Relaxed structures: Fm-3m Co2FeAl(110) on P63/m Si3N4(10-10)

2 cells of Co2FeAl(110) on 2 of Si3N4(10-10), with [001] along [0001]; the film is strained by +2.9% and −4.8% in the plane and +1.1% along its normal. The learned potential PET-MAD placed the film on the substrate, for up to three pairs of terminations. DFT then relaxed up to 6 Å on each side of the interface, with the rest of the substrate held and the rest of the film rigid, and the same atoms of each slab alone.

The interface (12 Al, 24 Co, 12 Fe, 48 N and 36 Si atoms), relaxed in r2SCAN+rVV10:
132
Lattice="5.8054 0 0 0 7.5971 0 0 0 43.2" pbc="T T F"
N 2.179 3.792 6.739
N 5.082 3.792 6.739
N 2.175 6.566 6.857
N 5.078 6.566 6.857
Si 0.724 7.366 6.918
Si 3.627 7.366 6.918
N 0.725 1.39 7.04
N 3.628 1.39 7.04
Si 2.177 2.332 7.445
Si 5.08 2.332 7.445
Si 2.178 5.009 7.813
Si 5.08 5.009 7.813
N 0.726 5.274 8.768
N 3.629 5.274 8.768
N 2.177 2.349 9.202
N 5.08 2.349 9.202
Si 0.726 2.409 10.144
Si 3.629 2.409 10.144
Si 0.724 5.399 10.504
Si 3.627 5.399 10.504
N 2.175 6.233 10.947
N 5.078 6.233 10.947
N 0.725 1.015 11.163
N 3.628 1.015 11.163
N 0.725 3.803 11.168
N 3.628 3.803 11.168
Si 2.177 0.215 11.655
Si 5.08 0.215 11.655
Si 0.726 3.583 12.891
Si 3.628 3.583 12.891
N 2.177 0 13.37
N 5.08 0 13.37
N 2.177 2.776 13.39
N 5.08 2.776 13.39
N 0.726 5.169 13.591
N 3.628 5.169 13.591
Si 2.177 6.005 14.041
Si 5.08 6.005 14.041
Si 2.177 1.377 14.413
Si 5.08 1.377 14.413
N 0.726 1.406 15.362
N 3.628 1.406 15.362
N 2.177 6.191 15.764
N 5.08 6.191 15.764
Si 0.726 6.22 16.712
Si 3.628 6.22 16.712
Si 0.726 1.592 17.085
Si 3.628 1.592 17.085
N 2.177 2.428 17.534
N 5.08 2.428 17.534
N 0.726 4.821 17.735
N 3.628 4.821 17.735
N 0.726 0 17.756
N 3.628 0 17.756
Si 2.177 4.014 18.235
Si 5.08 4.014 18.235
Si 0.726 7.382 19.47
Si 3.628 7.382 19.47
N 2.177 3.804 19.944
N 5.08 3.805 19.945
N 2.177 6.574 19.977
N 5.08 6.575 19.978
N 0.726 1.375 20.154
N 3.628 1.375 20.154
Si 2.177 2.21 20.607
Si 5.08 2.211 20.607
Si 2.177 5.171 21.002
Si 5.08 5.172 21.003
N 0.726 5.197 21.959
N 3.628 5.197 21.959
N 2.177 2.42 22.317
N 5.08 2.416 22.317
Si 0.727 2.422 23.275
Si 3.627 2.422 23.275
Si 0.729 5.183 23.7
Si 3.625 5.183 23.7
N 3.622 0.852 24.05
N 0.732 0.853 24.052
N 2.177 6.026 24.192
N 5.08 6.032 24.192
N 0.723 3.66 24.418
N 3.631 3.659 24.418
Si 5.079 0.111 24.643
Si 2.178 0.092 24.682
Co 0.746 4.013 26.395
Co 3.608 4.013 26.396
Al 5.079 5.934 26.45
Co 0.704 0.329 26.543
Co 3.649 0.329 26.543
Fe 2.178 5.955 26.481
Fe 2.177 2.213 26.656
Al 5.079 2.212 26.662
Al 2.177 0.269 28.544
Al 2.177 4.115 28.484
Fe 5.08 4.101 28.469
Co 0.714 5.982 28.463
Co 3.64 5.982 28.464
Fe 5.08 0.284 28.562
Co 0.738 2.197 28.553
Co 3.616 2.197 28.553
Co 0.725 0.286 30.508
Co 3.629 0.286 30.508
Fe 2.177 2.192 30.538
Al 5.08 2.199 30.536
Co 0.732 4.09 30.492
Co 3.621 4.09 30.492
Fe 2.177 5.982 30.502
Al 5.08 5.976 30.503
Al 2.177 0.288 32.501
Fe 5.08 0.288 32.501
Co 0.725 2.188 32.501
Co 3.628 2.188 32.501
Al 2.177 4.087 32.501
Fe 5.08 4.087 32.501
Co 0.725 5.986 32.501
Co 3.628 5.986 32.501
Co 0.725 0.288 34.517
Co 3.628 0.288 34.517
Fe 2.177 2.188 34.517
Al 5.08 2.188 34.517
Co 0.725 4.087 34.517
Co 3.628 4.087 34.517
Fe 2.177 5.986 34.517
Al 5.08 5.986 34.517
Al 2.177 0.288 36.534
Fe 5.08 0.288 36.534
Co 0.725 2.188 36.534
Co 3.628 2.188 36.534
Al 2.177 4.087 36.534
Fe 5.08 4.087 36.534
Co 0.725 5.986 36.534
Co 3.628 5.986 36.534

The strained slab of Fm-3m Co2FeAl(110) alone (12 Al, 24 Co and 12 Fe atoms), relaxed in r2SCAN+rVV10:
48
Lattice="5.8054 0 0 0 7.5971 0 0 0 24" pbc="T T F"
Co 0.745 0.289 7.035
Co 3.617 0.289 7.035
Al 5.084 2.188 6.955
Co 0.745 4.088 7.035
Co 3.617 4.088 7.035
Al 5.084 5.987 6.955
Fe 2.181 2.188 7.104
Fe 2.181 5.987 7.104
Al 2.181 0.289 9.046
Fe 5.084 0.289 8.993
Co 0.722 2.188 9.011
Co 3.64 2.188 9.011
Al 2.181 4.088 9.046
Fe 5.084 4.088 8.993
Co 0.722 5.987 9.011
Co 3.64 5.987 9.011
Co 0.729 0.288 11.016
Co 3.634 0.288 11.016
Fe 2.181 2.188 11.018
Al 5.084 2.188 11.019
Co 0.729 4.087 11.016
Co 3.634 4.087 11.016
Fe 2.181 5.986 11.018
Al 5.084 5.986 11.019
Al 2.182 0.288 13.008
Fe 5.084 0.288 13.008
Co 0.73 2.187 13.008
Co 3.633 2.187 13.008
Al 2.182 4.087 13.008
Fe 5.084 4.087 13.008
Co 0.73 5.986 13.008
Co 3.633 5.986 13.008
Co 0.73 0.288 15.025
Co 3.633 0.288 15.025
Fe 2.182 2.187 15.025
Al 5.084 2.187 15.025
Co 0.73 4.087 15.025
Co 3.633 4.087 15.025
Fe 2.182 5.986 15.025
Al 5.084 5.986 15.025
Al 2.182 0.288 17.042
Fe 5.084 0.288 17.042
Co 0.73 2.187 17.042
Co 3.633 2.187 17.042
Al 2.182 4.087 17.042
Fe 5.084 4.087 17.042
Co 0.73 5.986 17.042
Co 3.633 5.986 17.042
